Relaxed structures from a DFT study of Ga on Ru's site at the top of the slip by [001] on (110) in RuAl (Pm-3m)

They can include metastable forms and reference structures, such as a clean host or a free molecule. Learned potentials proposed many of the starting structures, and made any amorphous part.

A guest at one site (Al60GaRu59, net moment 2.4 μB), relaxed in r2SCAN with the slip held:
120
Lattice="0 8.4377 0 -8.9495 0 0 -1.4916 0 21.4073" pbc="T T T"
Al -4.474 0.001 1.017
Al -1.489 -0.001 1.022
Ru -8.95 2.109 1.038
Ru -5.971 2.109 1.03
Ru -2.979 2.109 1.029
Al -7.462 4.22 1.022
Al -4.474 4.218 1.017
Al -1.489 4.22 1.022
Ru -8.95 6.328 1.035
Ru -5.964 6.328 1.039
Ru -2.984 6.328 1.038
Al -7.462 8.436 1.022
Al -7.462 2.109 3.15
Al -4.474 2.109 3.117
Al -1.488 2.109 3.15
Ru -8.949 4.223 3.127
Ru -5.966 4.221 3.119
Ru -2.984 4.22 3.121
Ru -8.949 8.434 3.127
Ru -5.966 8.436 3.119
Ru -2.984 8.436 3.121
Al -7.462 6.328 3.156
Al -4.474 6.328 3.161
Al -1.489 6.328 3.157
Al -7.457 0.003 5.23
Al -1.492 0.003 5.229
Ru -5.934 2.109 5.226
Ru -3.015 2.109 5.227
Al -7.457 4.216 5.23
Al -4.476 4.236 5.231
Al -1.492 4.216 5.229
Al -4.476 8.421 5.231
Ru -8.949 2.109 5.262
Ru -8.95 6.328 5.271
Ru -5.976 6.328 5.264
Ru -2.974 6.328 5.265
Ru -5.97 0.001 7.346
Ru -2.979 0 7.344
Al -7.375 2.109 7.261
Al -1.574 2.109 7.262
Ru -5.97 4.218 7.346
Ru -2.979 4.219 7.344
Ru -8.949 0.037 7.387
Al -4.474 2.109 7.398
Ru -8.949 4.182 7.387
Al -7.463 6.328 7.397
Al -4.477 6.328 7.371
Al -1.487 6.328 7.397
Al -4.473 0.057 9.312
Al -4.473 4.162 9.312
Al -7.405 4.318 9.332
Al -1.546 4.316 9.33
Al -7.405 8.339 9.332
Al -1.546 8.341 9.33
Ga -8.944 2.109 9.382
Ru -6.098 2.109 9.61
Ru -2.852 2.109 9.611
Ru -8.953 6.328 9.628
Ru -5.895 6.328 9.642
Ru -3.056 6.328 9.639
Ru -7.409 4.233 11.787
Ru -4.474 4.237 11.753
Ru -1.539 4.235 11.785
Ru -7.409 8.423 11.787
Ru -4.474 8.42 11.753
Ru -1.539 8.422 11.785
Al -8.955 2.109 12.017
Al -5.942 2.109 12.049
Al -3.007 2.109 12.049
Al -8.948 6.328 12.072
Al -5.959 6.328 12.09
Al -2.992 6.328 12.087
Al -8.949 0.001 13.952
Al -5.96 0 13.99
Al -2.987 0.001 13.99
Ru -7.461 2.109 14.004
Ru -4.476 2.109 14.031
Ru -1.491 2.109 14.007
Al -8.949 4.217 13.952
Al -5.96 4.218 13.99
Al -2.987 4.218 13.99
Ru -7.461 6.328 14.049
Ru -1.49 6.328 14.047
Ru -4.474 6.328 14.054
Ru -7.464 0.002 16.095
Ru -4.476 0.004 16.104
Ru -1.484 0.002 16.094
Al -8.949 2.109 16.12
Al -5.975 2.109 16.132
Al -2.975 2.109 16.131
Ru -7.464 4.217 16.095
Ru -4.476 4.215 16.104
Ru -1.484 4.217 16.094
Al -8.95 6.328 16.148
Al -5.967 6.328 16.149
Al -2.982 6.328 16.15
Al -5.97 0.002 18.206
Al -2.979 0 18.205
Ru -7.462 2.109 18.237
Ru -4.474 2.109 18.237
Ru -1.49 2.109 18.234
Al -8.95 4.22 18.208
Al -5.97 4.217 18.206
Al -2.979 4.219 18.205
Ru -7.457 6.328 18.244
Ru -4.475 6.328 18.245
Ru -1.491 6.328 18.243
Al -8.95 8.437 18.208
Ru -7.459 0 20.323
Ru -4.474 0.001 20.322
Al -8.953 2.109 20.339
Al -5.967 2.109 20.337
Al -2.978 2.109 20.337
Ru -7.459 4.219 20.323
Ru -4.474 4.218 20.322
Ru -1.492 4.221 20.323
Al -8.948 6.328 20.343
Al -5.965 6.328 20.345
Al -2.984 6.328 20.343
Ru -1.492 8.436 20.323

A guest at one site (Al60GaRu59, net moment 4.3 μB), relaxed in r2SCAN with the slip held:
120
Lattice="0 8.4377 0 -8.9495 0 0 -1.4916 0 21.4073" pbc="T T T"
Al -7.468 0 1.002
Al -4.476 0 0.96
Al -1.482 0 1.002
Ru -8.948 2.115 1.042
Ru -5.967 2.112 1.039
Ru -2.982 2.111 1.039
Al -7.466 4.219 1.027
Al -4.475 4.219 1.028
Al -1.484 4.219 1.028
Ru -8.948 6.322 1.042
Ru -5.967 6.326 1.039
Ru -2.982 6.327 1.039
Ru -8.95 0 3.11
Ru -5.93 0 3.061
Ru -3.021 0 3.061
Ru -8.95 4.219 3.149
Ru -5.978 4.219 3.124
Ru -2.97 4.219 3.126
Al -7.462 2.11 3.167
Al -4.475 2.131 3.163
Al -1.487 2.11 3.166
Al -7.462 6.327 3.167
Al -4.475 6.306 3.163
Al -1.487 6.327 3.166
Al -7.362 0 5.076
Al -1.586 0 5.073
Al -4.475 0 5.209
Al -7.471 4.219 5.245
Al -4.476 4.219 5.217
Al -1.479 4.219 5.247
Ru -8.949 2.038 5.343
Ru -5.967 2.108 5.275
Ru -2.982 2.107 5.275
Ru -5.967 6.33 5.275
Ru -2.982 6.33 5.275
Ru -8.949 6.4 5.343
Ga -8.943 0 7.175
Ru -6.044 0 7.33
Ru -2.904 0 7.327
Al -4.477 2.092 7.388
Al -7.402 2.194 7.411
Al -1.549 2.195 7.411
Ru -8.95 4.219 7.378
Ru -5.941 4.219 7.351
Ru -3.01 4.219 7.351
Al -7.402 6.243 7.411
Al -1.549 6.243 7.411
Al -4.477 6.346 7.388
Al -4.473 0 9.273
Al -7.445 4.219 9.34
Al -4.475 4.219 9.325
Al -1.503 4.219 9.341
Al -7.428 0 9.353
Al -1.52 0 9.353
Ru -8.952 2.076 9.613
Ru -5.967 2.099 9.607
Ru -2.983 2.099 9.607
Ru -5.967 6.339 9.607
Ru -2.983 6.339 9.607
Ru -8.952 6.362 9.613
Ru -4.473 0 11.728
Ru -7.467 0 11.77
Ru -1.485 0 11.771
Ru -7.46 4.219 11.783
Ru -4.475 4.219 11.754
Ru -1.484 4.219 11.784
Al -8.95 2.117 12.057
Al -5.966 2.11 12.057
Al -2.985 2.112 12.057
Al -8.95 6.32 12.057
Al -5.966 6.327 12.057
Al -2.985 6.326 12.057
Al -8.948 0 13.985
Al -5.963 0 13.972
Al -2.987 0 13.973
Ru -7.458 2.11 14.027
Ru -4.476 2.109 14.024
Ru -1.492 2.109 14.027
Al -8.949 4.219 13.993
Al -5.962 4.219 13.981
Al -2.986 4.219 13.982
Ru -7.458 6.328 14.027
Ru -4.476 6.329 14.024
Ru -1.492 6.329 14.027
Ru -7.457 0 16.092
Ru -4.476 0 16.09
Ru -1.494 0 16.091
Al -8.949 2.11 16.137
Al -5.965 2.109 16.138
Al -2.984 2.11 16.136
Ru -7.455 4.219 16.099
Ru -4.476 4.219 16.098
Ru -1.494 4.219 16.099
Al -8.949 6.328 16.137
Al -5.965 6.329 16.138
Al -2.984 6.328 16.136
Al -8.952 0 18.191
Al -5.965 0 18.196
Al -2.983 0 18.192
Ru -7.459 2.11 18.242
Ru -4.473 2.11 18.242
Ru -1.492 2.111 18.24
Al -8.948 4.219 18.203
Al -5.966 4.219 18.207
Al -2.986 4.219 18.204
Ru -7.459 6.328 18.242
Ru -4.473 6.327 18.242
Ru -1.492 6.327 18.24
Ru -7.465 0 20.303
Ru -4.469 0 20.306
Ru -1.492 0 20.308
Al -8.952 2.111 20.346
Al -5.966 2.109 20.343
Al -2.98 2.111 20.347
Ru -7.457 4.219 20.324
Ru -4.475 4.219 20.326
Ru -1.492 4.219 20.316
Al -8.952 6.326 20.346
Al -5.966 6.328 20.343
Al -2.98 6.327 20.347

A guest at one site (Al60GaRu59, net moment 5.1 μB), relaxed in r2SCAN with the slip held:
120
Lattice="0 8.4377 0 -8.9495 0 0 -1.4916 0 21.4073" pbc="T T T"
Al -7.467 0.001 1.03
Al -1.484 0.001 1.03
Ru -8.949 2.109 1.032
Ru -5.937 2.109 0.996
Ru -3.011 2.109 0.996
Al -7.467 4.217 1.03
Al -4.475 4.233 1.015
Al -1.484 4.218 1.03
Ru -5.975 6.328 1.027
Ru -2.975 6.328 1.027
Al -4.475 8.424 1.015
Ru -8.949 6.328 1.059
Al -7.382 2.109 3.044
Al -1.567 2.109 3.045
Ru -5.964 0.001 3.119
Ru -2.985 0.001 3.119
Ru -5.964 4.218 3.119
Ru -2.985 4.217 3.119
Al -4.474 6.328 3.122
Ru -8.95 0.057 3.188
Al -4.474 2.109 3.166
Ru -8.95 4.161 3.188
Al -7.459 6.328 3.158
Al -1.491 6.328 3.158
Al -4.475 0.05 5.226
Al -4.475 4.168 5.226
Al -7.381 4.328 5.225
Al -1.57 4.328 5.225
Al -7.381 8.329 5.225
Al -1.57 8.328 5.225
Ga -8.945 2.109 5.298
Ru -6.061 2.109 5.268
Ru -2.887 2.109 5.269
Ru -8.95 6.328 5.267
Ru -5.905 6.328 5.266
Ru -3.046 6.328 5.268
Ru -8.949 0.085 7.278
Ru -8.949 4.134 7.278
Ru -5.965 4.22 7.346
Ru -2.983 4.221 7.347
Ru -5.965 8.436 7.346
Ru -2.983 8.435 7.347
Al -4.475 2.109 7.368
Al -7.469 6.328 7.37
Al -4.477 6.328 7.418
Al -1.482 6.328 7.369
Al -7.367 2.109 7.518
Al -1.583 2.109 7.519
Al -7.465 0 9.301
Al -1.483 0.001 9.301
Al -7.465 4.219 9.301
Al -4.474 4.235 9.316
Al -1.483 4.218 9.301
Al -4.474 8.421 9.316
Ru -8.949 2.109 9.614
Ru -5.925 2.109 9.646
Ru -3.024 2.109 9.645
Ru -8.955 6.328 9.595
Ru -5.982 6.328 9.614
Ru -2.967 6.328 9.612
Ru -7.457 -0.001 11.747
Ru -1.489 -0.001 11.747
Ru -7.457 4.22 11.747
Ru -1.489 4.22 11.747
Ru -4.476 0.005 11.756
Ru -4.476 4.213 11.756
Al -8.95 6.328 12.047
Al -8.949 2.109 12.058
Al -5.972 2.109 12.076
Al -2.981 2.109 12.074
Al -5.963 6.328 12.056
Al -2.989 6.328 12.055
Al -5.967 -0.001 13.98
Ru -7.462 2.109 14.03
Ru -4.476 2.109 14.033
Ru -1.489 2.109 14.027
Al -8.948 4.221 13.974
Al -5.967 4.22 13.98
Al -2.982 4.22 13.977
Ru -7.459 6.328 14.019
Ru -4.476 6.328 14.026
Ru -1.492 6.328 14.019
Al -8.948 8.435 13.974
Al -2.982 8.437 13.977
Ru -4.475 -0.001 16.096
Al -8.951 2.109 16.135
Al -5.967 2.109 16.137
Al -2.979 2.109 16.133
Ru -7.459 4.22 16.094
Ru -4.475 4.219 16.096
Ru -1.491 4.221 16.093
Al -8.948 6.328 16.131
Al -5.967 6.328 16.136
Al -2.983 6.328 16.132
Ru -7.459 8.436 16.094
Ru -1.491 8.435 16.093
Al -5.967 0.001 18.202
Ru -7.464 2.109 18.232
Ru -4.468 2.109 18.232
Ru -1.491 2.109 18.236
Al -8.953 4.22 18.203
Al -5.967 4.218 18.202
Al -2.98 4.22 18.202
Ru -7.46 6.328 18.241
Ru -4.473 6.328 18.242
Ru -1.492 6.328 18.234
Al -8.953 8.436 18.203
Al -2.98 8.436 18.202
Al -8.957 2.109 20.336
Al -5.966 2.109 20.303
Al -2.975 2.109 20.336
Ru -7.461 4.221 20.318
Ru -4.473 4.221 20.318
Ru -1.492 4.224 20.323
Al -8.96 6.328 20.348
Al -5.966 6.328 20.342
Al -2.973 6.328 20.348
Ru -7.461 8.436 20.318
Ru -4.473 8.436 20.318
Ru -1.492 8.432 20.323

A guest at one site (Al60GaRu59, net moment 5 μB), relaxed in r2SCAN with the slip held:
120
Lattice="0 8.4377 0 -8.9495 0 0 -1.4916 0 21.4073" pbc="T T T"
Al -7.384 0 0.904
Al -1.567 0 0.906
Al -4.475 0 1.032
Ru -5.965 2.109 1.034
Ru -2.984 2.109 1.034
Al -7.467 4.219 1.028
Al -4.475 4.219 0.979
Al -1.484 4.219 1.028
Ru -5.965 6.328 1.034
Ru -2.984 6.329 1.034
Ru -8.949 2.045 1.1
Ru -8.949 6.393 1.1
Ga -8.95 0 3.112
Ru -6.062 0 3.123
Ru -2.886 0 3.126
Ru -8.95 4.219 3.132
Ru -5.901 4.219 3.119
Ru -3.05 4.219 3.12
Al -4.474 2.056 3.157
Al -7.384 2.217 3.158
Al -1.565 2.217 3.158
Al -7.384 6.221 3.158
Al -1.565 6.221 3.158
Al -4.474 6.382 3.157
Al -4.475 0 5.222
Ru -8.949 2.054 5.208
Al -7.454 4.219 5.223
Al -1.496 4.219 5.222
Ru -8.949 6.384 5.208
Al -7.385 0 5.338
Al -1.564 0 5.34
Ru -5.964 2.107 5.269
Ru -2.986 2.108 5.271
Al -4.476 4.219 5.26
Ru -5.964 6.331 5.269
Ru -2.986 6.33 5.271
Ru -8.948 0 7.349
Ru -8.949 4.219 7.318
Ru -5.971 4.219 7.348
Ru -2.978 4.219 7.347
Ru -5.945 0 7.379
Ru -3.003 0 7.379
Al -7.461 2.109 7.376
Al -4.476 2.117 7.394
Al -1.489 2.108 7.375
Al -7.461 6.329 7.376
Al -4.476 6.321 7.394
Al -1.489 6.329 7.375
Al -7.461 0 9.316
Al -4.474 0 9.347
Al -1.487 0 9.315
Al -7.463 4.219 9.299
Al -4.474 4.219 9.309
Al -1.485 4.219 9.297
Ru -8.952 2.117 9.606
Ru -5.971 2.113 9.622
Ru -2.978 2.114 9.621
Ru -8.952 6.321 9.606
Ru -5.971 6.325 9.622
Ru -2.978 6.324 9.621
Ru -7.455 4.219 11.743
Ru -1.492 4.219 11.74
Ru -7.451 0 11.753
Ru -4.477 0 11.774
Ru -1.49 0 11.75
Ru -4.477 4.219 11.751
Al -8.95 2.11 12.054
Al -5.967 2.111 12.062
Al -2.984 2.11 12.061
Al -8.95 6.327 12.054
Al -5.967 6.326 12.062
Al -2.984 6.327 12.061
Al -8.95 0 13.967
Al -5.968 0 13.979
Al -2.978 0 13.973
Ru -7.461 2.111 14.026
Ru -4.475 2.11 14.028
Ru -1.491 2.113 14.025
Al -8.947 4.219 13.966
Al -5.966 4.219 13.975
Al -2.985 4.219 13.97
Ru -7.461 6.326 14.026
Ru -4.475 6.327 14.028
Ru -1.491 6.325 14.025
Ru -7.465 0 16.085
Ru -4.47 0 16.087
Ru -1.49 0 16.088
Al -8.952 2.112 16.137
Al -5.966 2.109 16.136
Al -2.981 2.11 16.137
Ru -7.458 4.219 16.093
Ru -4.475 4.219 16.095
Ru -1.492 4.219 16.084
Al -8.952 6.326 16.137
Al -5.966 6.329 16.136
Al -2.981 6.327 16.137
Al -8.956 0 18.194
Al -5.966 0 18.162
Al -2.977 0 18.194
Ru -7.459 2.111 18.24
Ru -4.473 2.112 18.24
Ru -1.492 2.114 18.241
Al -8.961 4.219 18.202
Al -5.966 4.219 18.201
Al -2.972 4.219 18.203
Ru -7.459 6.326 18.24
Ru -4.473 6.326 18.24
Ru -1.492 6.324 18.241
Ru -7.428 0 20.278
Ru -4.505 0 20.279
Ru -1.492 0 20.312
Al -5.966 2.126 20.341
Ru -7.472 4.219 20.308
Ru -4.463 4.219 20.309
Ru -1.491 4.219 20.337
Al -5.966 6.312 20.341
Al -8.959 2.108 20.351
Al -2.973 2.109 20.352
Al -8.959 6.329 20.351
Al -2.973 6.329 20.352

A guest at one site (Al60GaRu59, net moment 4.7 μB), relaxed in r2SCAN with the slip held:
120
Lattice="0 8.4377 0 -8.9495 0 0 -1.4916 0 21.4073" pbc="T T T"
Al -4.475 0.05 1.02
Ga -8.954 2.109 1.048
Ru -6.058 2.109 1.037
Ru -2.888 2.109 1.038
Al -4.475 4.169 1.02
Al -7.389 4.324 1.019
Al -1.561 4.326 1.02
Ru -8.949 6.328 1.036
Ru -5.905 6.328 1.04
Ru -3.044 6.328 1.039
Al -7.389 8.332 1.019
Al -1.561 8.331 1.02
Ru -5.965 0 3.126
Ru -2.985 0 3.127
Ru -8.949 0.068 3.067
Al -4.474 2.109 3.147
Ru -8.949 4.151 3.067
Ru -5.965 4.218 3.126
Ru -2.985 4.218 3.127
Al -7.468 6.328 3.149
Al -1.482 6.328 3.15
Al -4.474 6.328 3.192
Al -7.383 2.109 3.272
Al -1.568 2.109 3.275
Al -7.465 0.001 5.222
Al -1.483 0.001 5.222
Al -7.465 4.217 5.222
Al -4.476 4.236 5.23
Al -1.483 4.218 5.222
Ru -8.948 6.328 5.249
Al -4.476 8.42 5.23
Ru -8.949 2.109 5.274
Ru -5.935 2.109 5.308
Ru -3.016 2.109 5.311
Ru -5.978 6.328 5.276
Ru -2.971 6.328 5.277
Ru -8.948 4.226 7.339
Ru -5.967 4.221 7.341
Ru -2.982 4.22 7.339
Ru -8.948 8.43 7.339
Ru -5.967 8.436 7.341
Ru -2.982 8.436 7.339
Al -7.466 2.109 7.392
Al -4.478 2.109 7.432
Al -1.484 2.109 7.392
Al -7.466 6.328 7.384
Al -4.477 6.328 7.389
Al -1.484 6.328 7.382
Al -1.489 0 9.305
Al -7.459 4.221 9.307
Al -4.473 4.221 9.308
Al -1.489 4.219 9.305
Al -7.459 8.436 9.307
Al -4.473 8.436 9.308
Ru -8.951 2.109 9.61
Ru -5.974 2.109 9.62
Ru -2.977 2.109 9.618
Ru -8.954 6.328 9.616
Ru -5.969 6.328 9.618
Ru -2.979 6.328 9.614
Ru -7.456 -0.001 11.749
Ru -4.475 0 11.75
Ru -7.456 4.22 11.749
Ru -4.475 4.219 11.75
Ru -1.491 4.222 11.746
Ru -1.491 8.435 11.746
Al -8.954 2.109 12.05
Al -5.967 2.109 12.056
Al -2.981 2.109 12.054
Al -8.949 6.328 12.057
Al -5.967 6.328 12.059
Al -2.986 6.328 12.055
Al -8.952 -0.001 13.974
Al -5.965 0.001 13.974
Al -2.98 0 13.974
Ru -7.464 2.109 14.016
Ru -4.472 2.109 14.015
Ru -1.491 2.109 14.021
Al -8.952 4.219 13.974
Al -5.965 4.218 13.974
Al -2.98 4.219 13.974
Ru -7.459 6.328 14.027
Ru -4.475 6.328 14.025
Ru -1.492 6.328 14.02
Al -8.955 2.109 16.127
Al -5.965 2.109 16.096
Al -2.978 2.109 16.126
Ru -7.46 4.221 16.091
Ru -4.473 4.221 16.093
Ru -1.492 4.223 16.095
Al -8.959 6.328 16.138
Al -5.965 6.328 16.135
Al -2.973 6.328 16.138
Ru -7.46 8.436 16.091
Ru -4.473 8.435 16.093
Ru -1.492 8.434 16.095
Al -8.958 0.001 18.21
Al -2.975 0.001 18.211
Ru -7.428 2.109 18.198
Ru -4.505 2.109 18.199
Ru -1.492 2.109 18.229
Al -8.958 4.218 18.21
Al -5.967 4.234 18.2
Al -2.975 4.218 18.211
Ru -7.467 6.328 18.23
Ru -4.466 6.328 18.231
Al -5.967 8.422 18.2
Ru -1.491 6.328 18.251
Al -8.88 2.109 20.23
Al -3.053 2.109 20.23
Ru -7.457 0.001 20.318
Ru -4.476 0.001 20.319
Ru -7.457 4.218 20.318
Ru -4.476 4.218 20.319
Al -8.955 6.328 20.344
Al -5.967 6.328 20.309
Al -2.977 6.328 20.345
Ru -1.491 0.057 20.38
Al -5.966 2.109 20.353
Ru -1.491 4.162 20.38
